Relaxed point defects in NaAgGeO3 (P212121)

Each is one defect in a periodic cell, named by the atoms that it adds and removes. Nearby atoms may have rearranged, and its site needn't be the most stable one. Unless it was free, the lattice is the bulk crystal's, which may come from another functional.

One interstitial Ge atom (Ag16Ge17Na16O48, charge +2), loosely relaxed in r2SCAN:
97
Lattice="9.071 7.3718 0 9.071 -7.3718 0 0 7.3718 -10.3295" pbc="T T T"
O 7.648 4.314 -9.888
O 12.24 11.574 -9.808
O 8.124 1.47 -9.689
Ge 11.401 2.603 -9.74
Ge 6.848 2.775 -9.686
O 3.441 8.58 -9.659
O 8.112 8.578 -9.706
O 7.499 11.503 -9.706
O 12.575 8.663 -9.59
Ge 6.863 9.864 -9.642
Ge 11.399 10.061 -9.588
O 12.427 4.065 -9.511
Ag 1.992 6.385 -9.264
Ag 11.11 6.425 -9.344
Ag 15.786 6.779 -9.233
Ag 6.609 6.469 -9.135
O 5.961 2.654 -8.187
O 10.547 2.881 -8.193
Na 14.8 4.57 -8.099
O 6.004 9.689 -8.127
O 10.443 9.961 -8.129
Na 4.566 4.527 -7.978
Na 9.024 11.842 -7.969
Na 8.91 4.539 -7.942
Na 9.066 0.918 -7.637
Na 4.546 8.067 -7.561
Na 9.057 8.197 -7.625
Ge 12.115 3.836 -7.5
O 3.116 6.211 -7.457
Na 13.656 8.362 -7.527
O 11.834 5.733 -7.431
O 16.731 6.316 -7.398
O 7.701 6.314 -7.316
Ag 2.475 2.786 -6.342
Ag 6.991 2.798 -6.342
Ag 7.03 9.97 -6.282
Ge 11.254 -1.123 -5.991
Ge 6.79 -0.919 -5.877
O 10.373 0.414 -5.871
O 0.959 4.936 -5.936
O 5.553 4.993 -5.871
O 14.637 5.103 -5.875
Ge 6.752 6.352 -5.851
O 10.436 7.805 -5.85
O 10.021 4.802 -5.76
Ge 11.121 6.22 -5.827
O 5.94 0.598 -5.708
O 5.908 7.87 -5.634
Ag 11.609 2.058 -5.422
O 3.682 3.141 -4.672
O 12.311 -1.327 -4.554
O 8.053 3.11 -4.56
O 17.203 3.193 -4.611
Ge 9 -2.672 -4.466
O 7.885 -1.235 -4.486
Ge 4.462 4.696 -4.464
O 12.326 6.09 -4.518
Ge 13.629 4.812 -4.403
O 7.816 6.043 -4.427
O 12.891 3.244 -4.334
Ge 8.917 4.607 -4.336
Ag 9.214 8.332 -4.158
Ag 9.239 0.992 -4.101
Ag 4.719 0.904 -4.01
Ag 13.815 0.848 -3.931
O 9.995 -2.6 -3.034
O 5.497 -2.352 -2.954
O 5.325 4.827 -2.951
Na 2.276 2.837 -2.888
O 9.853 4.753 -2.872
Na 15.774 2.935 -2.814
Na 6.68 2.858 -2.747
Na 11.415 3.023 -2.584
Na 11.36 -0.816 -2.51
Na 6.899 -0.725 -2.362
Na 11.27 6.521 -2.408
Na 6.794 6.58 -2.404
O 17.225 1.174 -2.288
O 3.597 1.044 -2.201
O 12.662 1.088 -2.165
O 8.206 1.193 -2.238
Ag 8.868 -2.73 -1.236
Ag 4.381 -2.677 -1.145
Ag 13.51 -2.671 -0.986
Ag 8.745 4.599 -1.039
Ge 9.094 -6.303 -0.831
O 10.346 -4.94 -0.817
Ge 9.19 1.037 -0.813
O 10.019 -0.498 -0.714
Ge 4.556 0.925 -0.749
Ge 13.629 1.04 -0.716
O 5.719 2.314 -0.697
O 10.323 2.434 -0.68
O 14.819 2.411 -0.736
O 9.865 6.895 -0.593
O 5.433 -0.556 -0.513
O 14.508 -0.469 -0.547

O in place of one Na atom (Ag16Ge16Na15O49, charge +1), loosely relaxed in r2SCAN:
96
Lattice="9.071 7.3718 0 9.071 -7.3718 0 0 7.3718 -10.3295" pbc="T T T"
O 12.262 4.237 -9.856
O 7.634 11.62 -9.858
O 7.652 4.215 -9.802
O 12.079 11.741 -9.807
O 7.974 1.263 -9.656
O 8.046 8.706 -9.657
Ge 6.853 2.664 -9.614
Ge 11.399 2.728 -9.597
O 3.477 8.674 -9.607
O 12.551 8.813 -9.634
Ge 6.845 10.067 -9.632
Ge 11.324 10.146 -9.618
Ag 6.609 6.486 -9.169
Ag 11.174 6.497 -9.181
Ag 15.607 6.48 -9.217
Ag 2.084 6.54 -9.05
O 5.924 9.982 -8.151
O 5.908 2.586 -8.146
O 10.5 2.775 -8.116
O 10.408 10.035 -8.139
Na 4.615 4.461 -7.996
Na 13.635 4.544 -7.952
Na 9.016 11.919 -7.962
Na 9.032 4.513 -7.945
Na 9.059 8.232 -7.556
Na 13.616 8.224 -7.557
Na 4.561 8.244 -7.522
O 16.572 6.061 -7.432
O 3.293 6.193 -7.381
O 7.689 6.307 -7.353
O 12.248 6.311 -7.356
O 9.854 -0.1 -7.176
Ag 7.065 2.686 -6.348
Ag 2.482 2.752 -6.332
Ag 11.56 2.9 -6.343
Ag 6.988 10.164 -6.313
Ge 11.295 -1.193 -5.997
Ge 6.725 -1.03 -5.905
O 10.517 0.475 -5.931
O 1.023 4.866 -5.853
O 5.569 4.979 -5.891
O 10.091 5.049 -5.883
Ge 6.746 6.364 -5.882
Ge 11.301 6.402 -5.888
O 14.597 4.983 -5.813
O 5.957 0.53 -5.689
O 5.922 7.893 -5.666
O 10.477 7.939 -5.71
O 3.682 3.146 -4.635
O 8.273 3.151 -4.65
O 12.679 3.174 -4.602
O 17.217 3.164 -4.585
O 7.882 -1.26 -4.517
O 12.322 -1.332 -4.52
Ge 4.492 4.687 -4.471
Ge 9.039 4.723 -4.457
O 7.811 6.048 -4.455
Ge 8.998 -2.696 -4.421
Ge 13.521 4.702 -4.404
O 12.344 6.088 -4.444
Ag 9.067 0.962 -4.279
Ag 4.737 0.909 -4.003
Ag 13.786 0.92 -3.996
Ag 9.292 8.273 -4.006
O 9.948 -2.57 -2.96
O 5.437 4.803 -3.005
O 9.964 4.814 -2.975
O 14.48 4.775 -2.944
Na 2.262 2.852 -2.775
Na 6.806 2.86 -2.794
Na 11.3 2.891 -2.777
Na 15.885 2.824 -2.746
Na 6.799 -0.82 -2.377
Na 11.355 -0.844 -2.373
Na 6.783 6.578 -2.386
Na 11.324 6.572 -2.366
O 17.321 1.03 -2.171
O 3.632 1.088 -2.182
O 8.214 1.087 -2.241
O 12.656 1.131 -2.206
Ag 13.442 -2.773 -1.2
Ag 8.877 4.625 -1.175
Ag 8.87 -2.771 -1.138
Ag 13.402 4.619 -1.121
Ge 9.122 1.028 -0.752
Ge 9.132 -6.38 -0.656
O 10.309 -4.999 -0.67
Ge 4.562 1.007 -0.704
Ge 13.603 1.078 -0.735
O 5.761 2.369 -0.715
O 10.278 2.439 -0.722
O 14.811 2.431 -0.711
O 14.409 -0.469 -0.557
O 5.378 -0.533 -0.509
O 9.967 -0.492 -0.533
O 9.973 6.823 -0.412

O in place of one Na atom (Ag16Ge16Na15O49, charge -1), loosely relaxed in r2SCAN:
96
Lattice="9.071 7.3718 0 9.071 -7.3718 0 0 7.3718 -10.3295" pbc="T T T"
O 7.668 4.197 -9.837
O 12.215 4.223 -9.815
O 7.61 11.642 -9.813
O 8.056 1.2 -9.72
O 8.066 8.75 -9.652
O 12.188 11.775 -9.749
Ge 6.919 2.62 -9.644
Ge 11.351 2.722 -9.582
O 3.469 8.701 -9.55
O 12.615 8.921 -9.555
Ge 6.837 10.082 -9.622
Ge 11.344 10.211 -9.581
Ag 6.585 6.538 -9.16
Ag 11.134 6.496 -9.211
Ag 15.489 6.471 -9.183
Ag 2.187 6.317 -8.945
O 6.254 2.451 -8.053
O 10.352 2.769 -8.148
O 5.91 9.967 -8.141
O 10.384 10.149 -8.132
Na 13.587 4.516 -7.957
Na 4.775 4.328 -7.861
Na 8.973 12.056 -7.927
Na 8.769 4.418 -7.783
Na 9.103 8.271 -7.582
O 10.179 -0.139 -7.465
Na 4.514 8.222 -7.502
O 16.485 6.174 -7.355
O 12.236 6.302 -7.384
Na 13.712 8.32 -7.441
Ag 8.391 1.069 -7.335
O 3.292 6.115 -7.255
O 7.662 6.401 -7.346
Ag 11.385 2.826 -6.318
Ag 2.469 2.871 -6.334
Ag 7.01 10.133 -6.318
Ge 11.104 -0.917 -5.953
O 0.974 4.956 -5.869
O 5.641 4.999 -5.875
O 10.03 5.1 -5.881
Ge 6.71 6.436 -5.87
Ge 11.29 6.408 -5.918
Ge 6.621 -1.1 -5.801
O 14.524 4.879 -5.831
O 10.526 7.973 -5.751
O 5.852 7.949 -5.661
O 5.866 0.448 -5.576
O 10.55 0.303 -4.78
Ag 9.105 1.67 -4.769
O 3.734 3.111 -4.672
O 7.994 3.406 -4.726
O 12.362 -1.368 -4.606
O 12.574 3.135 -4.61
O 17.278 3.106 -4.615
Ge 4.487 4.694 -4.517
O 12.307 6.051 -4.463
Ge 9.005 -2.707 -4.444
O 7.756 -1.401 -4.443
Ge 13.449 4.639 -4.412
Ge 8.955 4.84 -4.446
O 7.806 6.235 -4.443
Ag 13.665 0.889 -3.988
Ag 9.366 8.294 -4.021
Ag 4.691 0.898 -3.918
O 9.94 -2.622 -2.967
O 14.438 4.731 -2.972
O 5.387 4.807 -3.006
O 9.908 4.851 -2.976
Na 11.182 2.829 -2.809
Na 15.909 2.791 -2.783
Na 2.294 2.902 -2.797
Na 6.735 2.877 -2.848
Na 11.097 -0.623 -2.707
Na 6.847 -0.725 -2.412
Na 11.355 6.534 -2.372
Na 6.709 6.583 -2.372
O 8.266 1.242 -2.269
O 12.614 1.191 -2.153
O 8.325 8.304 -2.173
O 3.574 1.103 -2.123
Ag 8.864 -2.762 -1.166
Ag 13.323 -2.716 -1.224
Ag 8.802 4.656 -1.171
Ag 13.409 4.627 -1.137
Ge 9.131 1.112 -0.777
Ge 9.247 -6.476 -0.687
O 10.336 -5.031 -0.694
Ge 4.533 1.039 -0.664
Ge 13.573 1.098 -0.701
O 5.742 2.388 -0.695
O 14.864 2.384 -0.721
O 10.313 2.52 -0.683
O 9.981 -0.409 -0.578
O 5.375 -0.494 -0.515
O 14.339 -0.464 -0.539
O 10.132 6.768 -0.369

O in place of one Na atom (Ag16Ge16Na15O49, charge -3), loosely relaxed in r2SCAN:
96
Lattice="9.071 7.3718 0 9.071 -7.3718 0 0 7.3718 -10.3295" pbc="T T T"
O 12.33 4.366 -9.939
O 8.089 1.318 -9.771
O 7.593 4.248 -9.786
O 7.755 11.62 -9.816
Ge 11.429 2.884 -9.663
O 12.196 11.6 -9.695
Ge 6.879 2.652 -9.627
O 8.061 8.714 -9.614
O 12.594 8.726 -9.575
O 3.538 8.864 -9.6
Ge 6.9 10.111 -9.607
Ge 11.357 10.071 -9.575
Ag 11.114 6.434 -9.177
Ag 15.548 6.414 -9.218
Ag 6.571 6.54 -9.158
Ag 2.131 6.695 -9.06
O 10.562 3.077 -8.186
O 5.936 9.999 -8.156
O 10.41 10.01 -8.11
O 6.207 2.407 -8.047
Na 13.573 4.484 -7.88
Na 4.558 4.556 -7.869
Na 9.205 12.244 -7.932
Na 8.791 4.392 -7.763
Na 9.087 8.241 -7.555
Na 4.522 8.298 -7.482
Na 13.664 8.266 -7.49
O 16.303 5.726 -7.408
O 12.243 6.281 -7.356
O 7.696 6.38 -7.363
Ag 8.096 1.071 -7.262
O 3.31 6.393 -7.193
O 9.85 -0.19 -7.133
Ag 2.496 2.831 -6.321
Ag 7.045 10.188 -6.338
Ag 10.858 2.193 -6.243
Ge 11.119 -0.822 -5.929
O 5.668 5.003 -5.916
O 10.056 5.025 -5.874
Ge 6.754 6.428 -5.882
Ge 11.28 6.353 -5.899
O 1.095 4.929 -5.764
Ge 15.666 6.149 -5.85
O 10.51 7.922 -5.751
O 5.879 0.359 -5.691
O 14.471 4.798 -5.724
O 5.937 7.96 -5.666
O 10.873 0.512 -4.706
O 3.814 3.088 -4.691
O 8.012 3.353 -4.651
Ag 8.758 1.276 -4.566
O 12.497 3.121 -4.597
O 17.26 3.144 -4.592
O 7.769 -1.379 -4.481
O 12.367 -1.44 -4.506
Ge 4.539 4.695 -4.537
O 7.877 6.215 -4.474
Ge 9.028 -2.694 -4.43
Ge 8.983 4.768 -4.439
O 12.307 6.075 -4.44
Ge 13.363 4.59 -4.336
Ag 13.597 0.905 -4.081
Ag 4.758 0.907 -4
Ag 9.362 8.351 -4.05
O 5.519 4.811 -3.069
O 9.972 4.828 -2.988
O 9.891 -2.578 -2.912
Na 11.077 2.632 -2.922
O 14.371 4.773 -2.902
Na 6.781 2.891 -2.795
Na 15.83 2.866 -2.794
Na 2.344 2.99 -2.827
Na 11.18 -0.663 -2.672
Na 6.804 6.654 -2.458
Na 6.766 -0.795 -2.411
Na 11.405 6.574 -2.389
O 8.172 1.111 -2.205
O 3.667 1.19 -2.178
O 17.337 1.163 -2.247
O 12.629 1.144 -2.145
Ag 13.448 -2.654 -1.319
Ag 8.903 4.664 -1.179
Ag 8.796 -2.722 -1.121
Ag 13.316 4.608 -1.087
Ge 9.233 -6.31 -0.787
O 10.371 -4.885 -0.747
Ge 9.097 1.025 -0.742
Ge 4.587 1.112 -0.692
Ge 13.612 1.064 -0.718
O 5.824 2.441 -0.702
O 10.308 2.393 -0.684
O 14.817 2.428 -0.698
O 14.518 -0.427 -0.619
O 10.094 6.932 -0.607
O 9.94 -0.498 -0.549
O 5.382 -0.439 -0.522

O in place of one Na atom (Ag16Ge16Na15O49, charge -2, atomic moments summing to 0.9 μB), loosely relaxed in r2SCAN:
96
Lattice="9.071 7.3718 0 9.071 -7.3718 0 0 7.3718 -10.3295" pbc="T T T"
O 7.599 4.234 -9.83
O 12.251 4.272 -9.838
O 7.692 11.631 -9.812
O 8.031 1.279 -9.746
O 12.198 11.665 -9.699
Ge 6.85 2.654 -9.647
Ge 11.371 2.775 -9.613
O 8.059 8.729 -9.618
O 3.501 8.768 -9.586
O 12.585 8.781 -9.571
Ge 6.874 10.099 -9.612
Ge 11.356 10.125 -9.568
Ag 15.516 6.431 -9.207
Ag 6.58 6.529 -9.164
Ag 11.108 6.457 -9.182
Ag 2.185 6.551 -9.005
O 10.4 2.8 -8.169
O 6.152 2.479 -8.074
O 5.921 10.001 -8.148
O 10.402 10.059 -8.11
Na 4.659 4.44 -7.861
Na 13.604 4.522 -7.929
Na 9.13 12.147 -7.938
Na 8.741 4.363 -7.771
Na 9.086 8.257 -7.56
Na 4.546 8.261 -7.501
Na 13.684 8.296 -7.472
O 16.403 5.955 -7.381
O 12.24 6.292 -7.364
O 7.676 6.383 -7.35
O 10.015 -0.229 -7.326
Ag 8.214 1.03 -7.321
O 3.331 6.307 -7.222
Ag 2.49 2.845 -6.325
Ag 11.396 2.788 -6.314
Ag 7.035 10.172 -6.337
Ge 11.124 -0.877 -5.94
O 5.657 4.993 -5.882
O 10.038 5.079 -5.889
Ge 6.725 6.429 -5.875
Ge 11.283 6.397 -5.907
Ge 6.612 -1.163 -5.818
O 14.488 4.841 -5.774
O 1.055 4.926 -5.813
O 5.898 7.956 -5.654
O 10.512 7.957 -5.74
O 5.879 0.405 -5.643
Ag 9.148 1.666 -4.793
O 10.66 0.35 -4.724
O 3.769 3.094 -4.672
O 7.999 3.392 -4.738
O 12.378 -1.405 -4.551
O 12.549 3.125 -4.566
O 17.274 3.117 -4.614
O 7.762 -1.411 -4.461
Ge 4.516 4.684 -4.513
Ge 8.965 4.817 -4.452
O 7.832 6.226 -4.451
Ge 9.026 -2.708 -4.441
Ge 13.411 4.631 -4.362
O 12.292 6.06 -4.443
Ag 13.642 0.846 -4.015
Ag 4.728 0.91 -3.969
Ag 9.351 8.33 -4.027
O 5.452 4.778 -3.019
O 9.933 4.833 -2.991
O 9.915 -2.622 -2.936
O 14.397 4.759 -2.923
Na 11.145 2.739 -2.813
Na 15.866 2.824 -2.792
Na 2.32 2.943 -2.8
Na 6.782 2.857 -2.846
Na 11.101 -0.651 -2.691
Na 6.832 -0.744 -2.418
Na 6.749 6.603 -2.409
Na 11.355 6.572 -2.373
O 12.605 1.127 -2.159
O 17.337 1.061 -2.211
O 3.626 1.15 -2.157
O 8.219 1.179 -2.226
Ag 13.38 -2.707 -1.241
Ag 8.855 4.655 -1.176
Ag 8.817 -2.745 -1.149
Ag 13.349 4.62 -1.096
Ge 9.107 1.062 -0.75
Ge 9.205 -6.377 -0.733
O 10.336 -4.954 -0.72
Ge 4.569 1.078 -0.687
Ge 13.576 1.056 -0.716
O 5.786 2.421 -0.698
O 10.306 2.449 -0.668
O 14.808 2.397 -0.731
O 14.424 -0.467 -0.585
O 5.378 -0.468 -0.524
O 9.941 -0.467 -0.547
O 10.09 6.876 -0.482

O in place of one Ag atom (Ag15Ge16Na16O49, charge +1), loosely relaxed in r2SCAN:
96
Lattice="9.071 7.3718 0 9.071 -7.3718 0 0 7.3718 -10.3295" pbc="T T T"
O 7.611 4.207 -9.858
O 12.209 4.23 -9.816
O 7.634 11.61 -9.846
O 12.245 11.628 -9.791
Ge 6.835 2.648 -9.653
Ge 6.88 10.034 -9.653
O 8.041 1.29 -9.639
Ge 11.373 2.7 -9.626
O 3.498 8.701 -9.63
O 8.099 8.7 -9.634
O 12.552 8.707 -9.616
Ge 11.392 10.108 -9.575
Ag 2.153 6.465 -9.17
Ag 6.63 6.533 -9.22
Ag 15.66 6.492 -9.193
Ag 11.191 6.444 -9.107
O 5.901 2.567 -8.174
O 10.387 2.65 -8.177
O 5.929 9.958 -8.181
O 10.467 10.049 -8.09
Na 4.626 4.526 -7.967
Na 13.675 4.512 -7.992
Na 9.002 4.571 -7.999
Na 9.051 11.944 -7.971
Na 4.546 8.232 -7.559
Na 9.126 8.239 -7.543
Na 13.602 8.215 -7.537
Na 9.057 0.85 -7.442
O 3.27 6.244 -7.381
O 16.718 6.294 -7.364
O 7.676 6.365 -7.375
O 12.323 6.251 -7.336
Ag 6.988 2.791 -6.37
Ag 7.039 10.155 -6.378
Ag 11.377 2.798 -6.303
Ag 2.458 2.881 -6.283
O 10.138 -2.248 -5.9
Ge 6.727 -1.024 -5.874
Ge 11.385 -0.919 -5.922
O 14.63 4.94 -5.871
O 5.594 5.036 -5.864
O 10.134 5.007 -5.903
Ge 6.749 6.433 -5.892
Ge 11.358 6.354 -5.88
O 10.7 0.669 -5.77
O 5.884 0.503 -5.685
O 10.583 7.915 -5.697
O 5.912 7.963 -5.666
O 12.706 3.071 -4.676
O 8.172 3.227 -4.719
O 17.389 3.152 -4.749
O 3.716 3.166 -4.63
Ge 9.056 -2.638 -4.498
O 7.801 -1.346 -4.472
O 12.403 -1.288 -4.456
Ge 13.556 4.603 -4.456
Ge 9.001 4.737 -4.495
O 7.865 6.158 -4.497
Ge 4.52 4.718 -4.443
O 12.387 5.991 -4.436
Ag 4.681 0.871 -4.01
Ag 13.695 0.91 -4.016
Ag 9.331 8.269 -4.025
O 9.958 -2.629 -2.998
Na 10.969 2.589 -2.982
O 14.513 4.645 -2.995
O 5.469 4.783 -2.976
O 9.931 4.781 -3.011
Na 6.826 2.832 -2.902
Na 15.963 2.804 -2.853
Na 2.265 2.859 -2.801
O 9.412 0.895 -2.656
Na 11.082 -0.716 -2.496
Na 6.781 -0.929 -2.419
Na 6.816 6.546 -2.373
Na 11.342 6.483 -2.365
O 3.608 1.079 -2.194
O 12.624 1.081 -2.19
O 17.297 1.052 -2.204
O 7.965 1.035 -2.068
Ag 8.871 -2.801 -1.185
Ag 13.447 -2.778 -1.161
Ag 13.451 4.495 -1.17
Ag 8.865 4.586 -1.19
Ge 9.14 -6.39 -0.715
O 10.308 -4.999 -0.717
Ge 4.566 0.997 -0.732
Ge 9.217 0.98 -0.729
Ge 13.586 0.993 -0.734
O 5.792 2.336 -0.743
O 14.83 2.323 -0.748
O 5.351 -0.565 -0.55
O 10.287 2.446 -0.628
O 14.408 -0.547 -0.533
O 9.96 6.817 -0.493
O 9.889 -0.603 -0.364

O in place of one Ag atom (Ag15Ge16Na16O49, charge -1), loosely relaxed in r2SCAN:
96
Lattice="9.071 7.3718 0 9.071 -7.3718 0 0 7.3718 -10.3295" pbc="T T T"
O 7.638 4.202 -9.828
O 12.223 4.223 -9.825
O 7.678 11.598 -9.83
O 12.252 11.601 -9.781
O 8.119 8.699 -9.653
Ge 6.903 10.036 -9.654
O 8.063 1.306 -9.626
Ge 6.844 2.653 -9.641
Ge 11.392 2.696 -9.638
O 3.531 8.71 -9.635
O 12.578 8.695 -9.616
Ge 11.405 10.085 -9.589
Ag 2.09 6.465 -9.151
Ag 6.615 6.512 -9.19
Ag 15.653 6.471 -9.164
Ag 11.151 6.446 -9.098
O 5.904 2.573 -8.168
O 10.413 2.631 -8.196
O 5.944 9.947 -8.189
O 10.474 10.01 -8.109
Na 4.586 4.527 -7.961
Na 9.039 4.54 -7.98
Na 13.621 4.485 -7.962
Na 9.077 11.922 -7.961
Na 9.12 8.221 -7.563
Na 4.521 8.219 -7.548
Na 13.607 8.208 -7.54
Na 9.079 0.859 -7.436
O 3.208 6.238 -7.363
O 7.689 6.333 -7.365
O 16.745 6.282 -7.353
O 12.289 6.276 -7.328
Ag 11.517 2.746 -6.367
Ag 7 2.794 -6.364
Ag 7.04 10.153 -6.379
Ag 2.509 2.832 -6.315
O 10.108 -2.321 -5.89
Ge 6.744 -1.016 -5.871
Ge 11.313 -0.938 -5.902
O 5.573 5.036 -5.878
O 10.083 5.04 -5.905
O 14.62 4.977 -5.877
Ge 6.747 6.417 -5.893
Ge 11.317 6.366 -5.875
O 5.908 0.512 -5.701
O 10.58 0.604 -5.706
O 5.915 7.944 -5.697
O 10.527 7.917 -5.694
O 12.712 3.124 -4.666
O 8.162 3.231 -4.692
O 17.314 3.155 -4.698
O 3.716 3.17 -4.632
Ge 9.033 -2.66 -4.484
O 7.8 -1.343 -4.457
O 12.362 -1.306 -4.456
Ge 13.543 4.645 -4.46
Ge 4.498 4.728 -4.454
Ge 8.994 4.741 -4.488
O 7.834 6.144 -4.476
O 12.362 6.027 -4.441
Ag 4.735 0.89 -4.003
Ag 13.773 0.911 -3.998
Ag 9.319 8.294 -4.006
Na 10.988 2.556 -3.084
O 9.947 -2.642 -2.992
O 14.494 4.709 -2.995
O 5.455 4.799 -2.991
O 9.938 4.788 -3.015
Na 6.807 2.859 -2.888
Na 15.905 2.828 -2.835
Na 2.295 2.869 -2.802
O 9.427 0.887 -2.674
Na 11.104 -0.729 -2.504
Na 6.781 -0.914 -2.413
Na 11.352 6.495 -2.365
Na 6.803 6.559 -2.375
O 3.641 1.084 -2.192
O 12.658 1.068 -2.188
O 17.277 1.079 -2.191
O 7.976 1.05 -2.082
Ag 8.847 -2.803 -1.186
Ag 13.398 -2.745 -1.194
Ag 13.383 4.524 -1.198
Ag 8.862 4.589 -1.202
Ge 9.142 -6.371 -0.715
O 10.333 -5.001 -0.738
Ge 4.599 1.012 -0.73
Ge 9.235 0.981 -0.748
Ge 13.616 0.995 -0.731
O 14.853 2.332 -0.74
O 5.824 2.352 -0.75
O 10.318 2.431 -0.657
O 5.401 -0.533 -0.547
O 14.456 -0.53 -0.525
O 9.966 6.842 -0.516
O 9.896 -0.603 -0.396

O in place of one Ge atom (Ag16Ge15Na16O49, charge +2), loosely relaxed in r2SCAN:
96
Lattice="9.071 7.3718 0 9.071 -7.3718 0 0 7.3718 -10.3295" pbc="T T T"
O 7.749 4.242 -9.904
O 7.639 11.59 -9.795
O 12.139 11.633 -9.777
O 8.034 1.246 -9.69
O 12.07 4.217 -9.731
Ge 6.951 2.712 -9.616
Ge 11.279 2.657 -9.607
O 3.431 8.687 -9.634
O 8.021 8.678 -9.619
O 12.609 8.772 -9.596
Ge 6.826 10.048 -9.579
Ge 11.35 10.077 -9.595
Ag 2.066 6.462 -9.253
Ag 11.369 6.594 -9.155
Ag 15.641 6.445 -9.148
Ag 6.538 6.506 -9.144
O 10.287 2.499 -8.163
O 6.152 2.727 -8.059
O 5.9 9.999 -8.102
O 10.396 9.957 -8.132
Na 8.995 4.651 -8.031
Na 4.587 4.578 -7.941
Na 13.606 4.555 -7.947
Na 9.025 11.874 -7.917
Na 8.967 0.757 -7.575
Na 9.049 8.16 -7.565
Na 4.49 8.255 -7.623
Na 13.822 8.424 -7.49
O 3.155 6.355 -7.404
O 12.567 6.59 -7.389
O 16.727 6.246 -7.326
O 7.612 6.34 -7.337
O 10.556 4.883 -6.478
Ag 2.388 2.762 -6.318
Ag 11.18 2.875 -6.261
Ag 7.017 10.09 -6.262
Ag 7.101 2.943 -6.107
Ge 11.446 6.344 -6.046
O 10.121 -2.25 -5.896
Ge 11.349 -0.921 -5.905
Ge 6.748 -1.027 -5.836
O 5.614 4.99 -5.804
O 14.633 4.969 -5.825
Ge 6.72 6.472 -5.824
O 5.741 7.953 -5.808
O 10.555 0.668 -5.687
O 10.5 7.826 -5.744
O 6.072 0.58 -5.606
O 12.639 3.106 -4.723
O 17.439 3.122 -4.659
O 3.627 3.171 -4.681
Ge 9.1 -2.668 -4.459
O 12.401 -1.251 -4.477
Ge 13.505 4.638 -4.455
O 12.341 6.016 -4.491
O 7.852 -1.343 -4.423
Ge 4.47 4.695 -4.439
O 7.697 6.39 -4.368
O 8.393 3.071 -4.343
O 9.168 4.26 -4.276
Ag 9.105 8.029 -4.173
Ag 9.227 0.803 -4.018
Ag 4.774 0.925 -3.99
Ag 13.771 0.977 -4.043
O 9.809 4.397 -3.054
O 10.067 -2.548 -3.005
O 14.425 4.658 -2.97
O 5.332 4.718 -2.915
Na 11.364 2.719 -2.792
Na 2.266 2.833 -2.812
Na 15.94 2.856 -2.792
Na 6.763 2.856 -2.661
Na 11.36 6.554 -2.478
Na 6.699 6.503 -2.363
Na 6.738 -0.907 -2.338
Na 11.438 -0.839 -2.317
O 17.232 1.043 -2.273
O 8.187 0.998 -2.172
O 3.632 1.085 -2.208
O 12.774 1.11 -2.177
Ag 8.981 -2.753 -1.21
Ag 13.33 -2.818 -1.079
Ag 8.894 4.575 -1.134
Ag 13.351 4.55 -1.145
Ge 9.085 -6.437 -0.795
O 10.279 -5.069 -0.745
Ge 4.534 1.004 -0.708
Ge 9.116 0.976 -0.685
Ge 13.689 1.051 -0.683
O 5.733 2.365 -0.661
O 10.279 2.387 -0.696
O 14.881 2.412 -0.661
O 9.892 6.738 -0.651
O 5.327 -0.547 -0.506
O 14.421 -0.526 -0.486
O 10.001 -0.522 -0.436

O in place of one Ge atom (Ag16Ge15Na16O49, charge -2), loosely relaxed in r2SCAN:
96
Lattice="9.071 7.3718 0 9.071 -7.3718 0 0 7.3718 -10.3295" pbc="T T T"
O 7.688 4.279 -9.908
O 12.182 4.208 -9.783
O 7.598 11.564 -9.809
O 12.179 11.616 -9.81
O 3.435 8.679 -9.653
O 8.083 1.321 -9.618
Ge 6.94 2.731 -9.6
Ge 11.319 2.691 -9.627
O 8.053 8.7 -9.564
O 12.685 8.792 -9.561
Ge 6.797 10.015 -9.607
Ge 11.392 10.063 -9.612
Ag 1.987 6.422 -9.205
Ag 11.343 6.543 -9.085
Ag 15.682 6.476 -9.118
Ag 6.456 6.58 -9.123
O 10.34 2.59 -8.197
O 5.818 9.981 -8.166
O 10.427 9.983 -8.16
O 6.153 2.768 -8.037
Na 8.941 4.712 -8.045
Na 4.582 4.584 -7.938
Na 13.579 4.579 -7.918
Na 9.009 11.84 -7.946
Na 9.068 0.86 -7.488
Na 9.144 8.121 -7.458
Na 4.263 8.321 -7.545
O 3.085 6.251 -7.385
O 7.551 6.426 -7.372
O 12.663 6.63 -7.353
Na 13.839 8.477 -7.437
O 16.79 6.284 -7.314
O 10.369 5.233 -6.555
Ag 2.518 2.79 -6.364
Ag 11.309 3.09 -6.289
Ag 6.9 10.037 -6.294
Ag 7.238 2.988 -6.148
Ge 11.453 6.474 -6.055
Ge 11.276 -1.051 -5.876
O 1.002 4.953 -5.893
O 5.586 5.04 -5.853
O 5.627 7.959 -5.866
Ge 6.777 -1.004 -5.84
O 14.666 4.998 -5.843
Ge 6.698 6.535 -5.825
O 10.469 0.481 -5.655
O 10.701 8.032 -5.662
O 6.1 0.591 -5.591
O 3.748 3.125 -4.678
O 12.76 3.139 -4.68
O 17.25 3.119 -4.652
Ge 9.02 -2.736 -4.462
O 12.34 -1.376 -4.453
Ge 4.529 4.68 -4.454
Ge 13.538 4.684 -4.455
O 12.361 6.044 -4.496
O 7.84 -1.361 -4.417
O 7.633 6.533 -4.389
O 8.382 3.014 -4.348
O 9.358 4.128 -4.325
Ag 9.231 8.177 -4.098
Ag 4.746 0.859 -3.994
Ag 13.768 0.908 -4.015
Ag 9.283 0.797 -3.931
O 10.016 -2.655 -3.023
O 9.865 4.319 -2.973
O 14.481 4.74 -2.975
Na 2.234 2.726 -2.916
Na 11.355 2.665 -2.897
O 5.393 4.728 -2.931
Na 15.852 2.805 -2.806
Na 6.8 2.823 -2.74
Na 11.078 6.388 -2.591
Na 6.796 6.505 -2.38
Na 6.771 -0.892 -2.331
Na 11.362 -0.884 -2.328
O 3.581 1.018 -2.218
O 17.223 1.108 -2.188
O 8.171 0.952 -2.093
O 12.762 1.051 -2.137
Ag 8.903 -2.798 -1.241
Ag 8.718 4.453 -1.243
Ag 13.335 4.579 -1.202
Ag 13.363 -2.827 -1.149
O 10.314 -5.014 -0.763
Ge 9.111 -6.381 -0.75
Ge 4.501 0.965 -0.737
Ge 13.705 1.018 -0.665
O 5.748 2.294 -0.715
O 10.348 2.3 -0.701
O 14.89 2.393 -0.652
Ge 9.134 0.944 -0.637
O 9.894 6.799 -0.596
O 5.315 -0.571 -0.527
O 14.495 -0.529 -0.481
O 9.985 -0.568 -0.396
